Relaxed structures from a DFT study of the asymmetric 56.4° tilt grain boundary about [111], (-5 9 -4)/(-18 7 11) in fcc Rh

They can include metastable forms and reference structures, such as a clean host or a free molecule. Learned potentials proposed many of the starting structures, and made any amorphous part.

A form of the boundary (Rh357), relaxed in r2SCAN:
357
Lattice="6.5829 0 -0.0032 -2.1943 24.311 -0.0064 2.2221 -2.7737 31.1866" pbc="T T T"
Rh 3.291 0 0
Rh -1.097 12.155 0
Rh 3.269 2.678 0.101
Rh 3.262 5.365 0.227
Rh -1.081 14.852 0.24
Rh 3.268 8.065 0.405
Rh -1.069 17.554 0.443
Rh 3.283 10.761 0.632
Rh -1.069 20.249 0.608
Rh -1.083 22.925 0.727
Rh 1.089 1.29 0.835
Rh 3.3 13.45 0.882
Rh 1.072 3.978 0.96
Rh 1.071 6.674 1.104
Rh 3.314 16.146 1.109
Rh 1.086 9.368 1.312
Rh 3.32 18.844 1.298
Rh 3.314 21.525 1.443
Rh 5.49 -0.114 1.555
Rh 1.101 12.051 1.563
Rh 5.465 2.567 1.659
Rh 5.454 5.263 1.78
Rh 1.114 14.744 1.801
Rh 5.465 7.969 1.949
Rh 1.124 17.442 2.014
Rh 5.476 10.663 2.171
Rh 1.126 20.133 2.189
Rh 1.115 22.802 2.296
Rh 3.283 1.168 2.39
Rh 5.491 13.35 2.425
Rh 3.268 3.86 2.485
Rh 3.266 6.575 2.611
Rh -1.081 16.049 2.654
Rh 3.278 9.268 2.825
Rh -1.075 18.747 2.855
Rh -1.076 21.43 3.018
Rh 1.104 -0.209 3.136
Rh 3.292 11.95 3.074
Rh 1.077 2.474 3.22
Rh 1.075 5.169 3.329
Rh 3.303 14.646 3.311
Rh 1.084 7.867 3.514
Rh 3.313 17.347 3.532
Rh 3.316 20.039 3.723
Rh 1.097 10.549 3.756
Rh 5.477 1.069 3.937
Rh 3.308 22.709 3.862
Rh 5.464 3.767 4.01
Rh 1.111 13.238 4.003
Rh 5.464 6.479 4.135
Rh 1.12 15.94 4.232
Rh 5.481 9.164 4.339
Rh 1.128 18.642 4.446
Rh 5.499 11.838 4.587
Rh 1.129 21.327 4.618
Rh 3.302 -0.319 4.682
Rh 3.271 2.381 4.732
Rh 3.271 5.088 4.818
Rh 5.51 14.538 4.827
Rh 3.268 7.78 5.006
Rh -1.065 17.247 5.055
Rh 3.281 10.445 5.276
Rh -1.064 19.946 5.267
Rh -1.063 22.622 5.446
Rh 1.088 0.978 5.509
Rh 3.297 13.131 5.517
Rh 1.07 3.704 5.58
Rh 1.086 6.387 5.715
Rh 3.308 15.836 5.753
Rh 1.11 9.03 5.995
Rh 3.313 18.537 5.988
Rh 1.125 11.715 6.228
Rh 3.314 21.222 6.189
Rh 5.511 -0.419 6.263
Rh 5.485 2.269 6.28
Rh 5.49 5.02 6.327
Rh 5.486 7.663 6.483
Rh 1.135 14.414 6.464
Rh 5.475 10.314 6.748
Rh 1.138 17.122 6.699
Rh 1.132 19.84 6.927
Rh 3.281 0.888 7.016
Rh 3.26 3.64 7.038
Rh 5.488 13.012 6.982
Rh 1.133 22.527 7.102
Rh 3.308 6.288 7.156
Rh 5.498 15.727 7.224
Rh 3.331 8.908 7.415
Rh -1.079 18.439 7.47
Rh 3.358 11.591 7.654
Rh -1.08 21.152 7.703
Rh 1.133 2.255 7.81
Rh 1.147 -0.435 7.935
Rh 3.371 14.297 7.896
Rh 1.11 5.035 7.997
Rh 3.368 17.003 8.146
Rh 3.355 19.721 8.4
Rh 5.436 3.632 8.471
Rh 0.073 8.774 8.484
Rh 5.326 0.633 8.622
Rh 3.335 22.406 8.644
Rh 5.443 6.326 8.69
Rh 0.084 11.489 8.708
Rh 0.095 14.193 8.947
Rh 3.389 2.249 9.155
Rh 2.155 7.329 9.161
Rh 0.098 16.908 9.207
Rh 3.361 4.89 9.379
Rh 2.187 10.058 9.391
Rh 0.074 19.632 9.489
Rh 2.205 12.763 9.63
Rh 0.041 22.321 9.784
Rh 4.404 8.588 9.871
Rh 2.218 15.474 9.884
Rh 6.604 2.13 10.121
Rh 4.426 11.337 10.116
Rh 2.223 18.195 10.16
Rh 2.02 0.509 10.316
Rh 6.596 4.724 10.417
Rh 4.438 14.04 10.371
Rh 2.218 20.898 10.463
Rh 4.444 16.762 10.647
Rh 0.019 7.325 10.698
Rh 4.43 -0.717 10.763
Rh -0.002 9.962 10.853
Rh 2.119 3.307 11.039
Rh 4.438 19.48 10.961
Rh 0.014 12.631 11.085
Rh 0.026 15.322 11.332
Rh 4.427 22.151 11.333
Rh 2.17 5.927 11.369
Rh 4.377 1.86 11.49
Rh 2.214 8.53 11.546
Rh 0.035 18.02 11.619
Rh 4.369 4.511 11.829
Rh 2.215 11.198 11.781
Rh 6.55 0.416 11.979
Rh 2.228 13.884 12.023
Rh 0.031 20.7 11.954
Rh 4.378 7.13 12.142
Rh 2.243 16.578 12.289
Rh 2.217 -0.983 12.434
Rh 4.393 9.782 12.354
Rh 6.527 3.085 12.49
Rh 4.406 12.454 12.586
Rh 2.24 19.274 12.606
Rh 6.545 5.726 12.835
Rh 4.422 15.142 12.837
Rh 2.161 1.625 13.009
Rh 2.232 21.93 12.977
Rh 6.572 8.381 13.075
Rh 4.435 17.838 13.147
Rh 0.007 11.033 13.284
Rh 4.363 0.213 13.501
Rh 2.155 4.286 13.464
Rh 0.019 13.706 13.515
Rh 4.433 20.513 13.514
Rh 2.176 6.955 13.751
Rh 0.038 16.39 13.779
Rh 6.587 -1.19 14.034
Rh 4.339 2.863 13.978
Rh 2.195 9.618 13.966
Rh 0.043 19.076 14.125
Rh 2.205 12.285 14.195
Rh 4.36 5.528 14.312
Rh 2.222 14.963 14.434
Rh 6.542 1.436 14.544
Rh 0.027 21.72 14.55
Rh 4.381 8.197 14.575
Rh 2.235 17.639 14.726
Rh 4.398 10.861 14.792
Rh 6.542 4.095 14.961
Rh 4.413 13.529 15.017
Rh 2.172 0.02 15.07
Rh 2.236 20.296 15.107
Rh 6.563 6.764 15.257
Rh 4.431 16.205 15.285
Rh 6.585 9.433 15.483
Rh 2.153 2.648 15.557
Rh 4.442 18.88 15.63
Rh 2.201 22.919 15.587
Rh 0.011 12.095 15.704
Rh 2.164 5.323 15.902
Rh 0.033 14.763 15.93
Rh 4.36 1.232 16.08
Rh 4.424 21.508 16.116
Rh 2.182 7.999 16.17
Rh 0.053 17.432 16.226
Rh 2.198 10.667 16.395
Rh 4.36 3.888 16.461
Rh 6.569 -0.192 16.637
Rh 2.215 13.33 16.611
Rh 0.053 20.092 16.643
Rh 4.373 6.565 16.753
Rh 2.235 15.999 16.875
Rh 4.39 9.243 16.991
Rh 6.552 2.451 17.062
Rh 4.401 11.91 17.221
Rh 2.257 18.664 17.209
Rh 0.008 22.718 17.153
Rh 6.558 5.137 17.408
Rh 4.42 14.572 17.436
Rh 2.162 1.015 17.672
Rh 6.576 7.822 17.671
Rh 4.44 17.242 17.723
Rh 2.232 21.315 17.686
Rh 6.588 10.494 17.903
Rh 2.16 3.689 18.04
Rh 0.024 13.147 18.112
Rh 4.364 -0.403 18.209
Rh 4.434 19.902 18.178
Rh 2.173 6.385 18.349
Rh 0.05 15.801 18.352
Rh 4.355 2.254 18.581
Rh 2.19 9.074 18.601
Rh 0.068 18.442 18.696
Rh 2.202 11.746 18.833
Rh 4.378 22.51 18.753
Rh 4.353 4.949 18.898
Rh 2.217 14.398 19.045
Rh 6.565 0.827 19.233
Rh 4.368 7.644 19.164
Rh 0.046 21.111 19.208
Rh 4.38 10.33 19.406
Rh 2.226 17.017 19.357
Rh 6.56 3.507 19.568
Rh 4.382 12.997 19.64
Rh 2.219 19.668 19.697
Rh 4.426 15.601 19.818
Rh 2.169 -0.623 19.854
Rh 6.569 6.206 19.854
Rh 6.581 8.897 20.102
Rh 4.476 18.221 20.147
Rh 2.158 2.048 20.226
Rh 6.598 11.566 20.333
Rh 2.166 22.245 20.424
Rh 2.151 4.766 20.54
Rh 6.576 14.203 20.489
Rh 4.377 0.63 20.724
Rh 2.158 7.488 20.816
Rh 0 16.803 20.77
Rh 4.576 21.019 20.87
Rh 4.373 3.333 21.026
Rh 2.169 10.19 21.071
Rh -0.008 19.397 21.066
Rh 4.378 6.053 21.303
Rh 2.191 12.94 21.316
Rh 6.554 -0.793 21.403
Rh 4.39 8.765 21.557
Rh 6.521 1.895 21.698
Rh 4.408 11.469 21.796
Rh 3.234 16.638 21.808
Rh 6.498 4.62 21.979
Rh 4.44 14.199 22.026
Rh 3.207 19.278 22.032
Rh 6.501 7.334 22.239
Rh 3.26 -0.878 22.543
Rh 6.512 10.038 22.479
Rh 1.152 15.202 22.497
Rh 1.269 20.895 22.564
Rh 6.522 12.754 22.703
Rh 1.159 17.896 22.715
Rh 3.241 1.807 22.787
Rh 3.228 4.525 23.041
Rh 5.485 16.493 23.189
Rh 3.225 7.231 23.291
Rh 5.449 21.963 23.252
Rh 5.463 19.272 23.376
Rh 7.675 0.375 23.484
Rh 3.238 9.937 23.532
Rh 7.675 3.088 23.716
Rh 3.265 12.62 23.771
Rh 1.098 5.801 23.963
Rh 3.288 15.24 24.031
Rh 5.462 -1 24.084
Rh 3.335 17.887 24.149
Rh 1.108 8.516 24.205
Rh 3.314 20.64 24.17
Rh 5.463 1.688 24.259
Rh 1.12 11.214 24.439
Rh 5.457 4.406 24.488
Rh 5.46 7.114 24.723
Rh 1.109 13.865 24.704
Rh 1.105 16.507 24.859
Rh 1.11 19.259 24.907
Rh 1.085 21.947 24.924
Rh 3.281 0.306 24.998
Rh 5.47 9.813 24.959
Rh 3.283 2.991 25.199
Rh 5.485 12.497 25.192
Rh 3.288 5.692 25.434
Rh 5.51 15.141 25.472
Rh 5.525 17.824 25.607
Rh 7.659 -1.094 25.74
Rh 3.298 8.396 25.67
Rh 5.507 20.55 25.678
Rh 7.66 1.581 25.92
Rh 3.314 11.083 25.911
Rh 7.66 4.281 26.132
Rh 3.327 13.748 26.181
Rh 1.086 6.99 26.36
Rh 3.325 16.439 26.369
Rh 3.325 19.147 26.455
Rh 3.293 21.846 26.505
Rh 5.466 0.201 26.569
Rh 1.096 9.689 26.6
Rh 5.467 2.886 26.741
Rh 1.114 12.364 26.848
Rh 5.475 5.587 26.955
Rh 1.131 15.049 27.052
Rh 5.484 8.289 27.184
Rh 1.132 17.761 27.177
Rh 1.118 20.459 27.25
Rh 3.287 -1.181 27.325
Rh 5.499 10.979 27.43
Rh 3.279 1.489 27.464
Rh 3.282 4.181 27.655
Rh 5.512 13.661 27.673
Rh 3.292 6.882 27.875
Rh 5.52 16.359 27.858
Rh 5.519 19.053 27.967
Rh 3.304 9.578 28.113
Rh 5.491 21.737 28.051
Rh 7.671 0.098 28.168
Rh 7.67 2.78 28.331
Rh 3.318 12.26 28.362
Rh 7.677 5.479 28.533
Rh 3.33 14.953 28.576
Rh 3.328 17.667 28.702
Rh 1.105 8.178 28.762
Rh 3.313 20.359 28.797
Rh 5.481 -1.275 28.891
Rh 5.469 1.395 28.998
Rh 1.119 10.865 29.015
Rh 5.471 4.085 29.172
Rh 1.131 13.559 29.238
Rh 5.481 6.783 29.385
Rh 1.141 16.265 29.407
Rh 1.13 18.961 29.528
Rh 5.494 9.477 29.623
Rh 1.106 21.642 29.631
Rh 3.281 0.002 29.744
Rh 3.276 2.684 29.888
Rh 5.51 12.16 29.875
Rh 3.281 5.381 30.077
Rh 5.524 14.854 30.082
Rh 5.523 17.55 30.227
Rh 3.296 8.078 30.305
Rh 5.507 20.237 30.351
Rh 7.678 -1.398 30.46
Rh 7.664 1.279 30.579
Rh 3.313 10.767 30.555
Rh 7.664 3.973 30.743
Rh 3.327 13.463 30.782
Rh 7.677 6.676 30.947
Rh 3.334 16.162 30.959
Rh 3.326 18.85 31.085
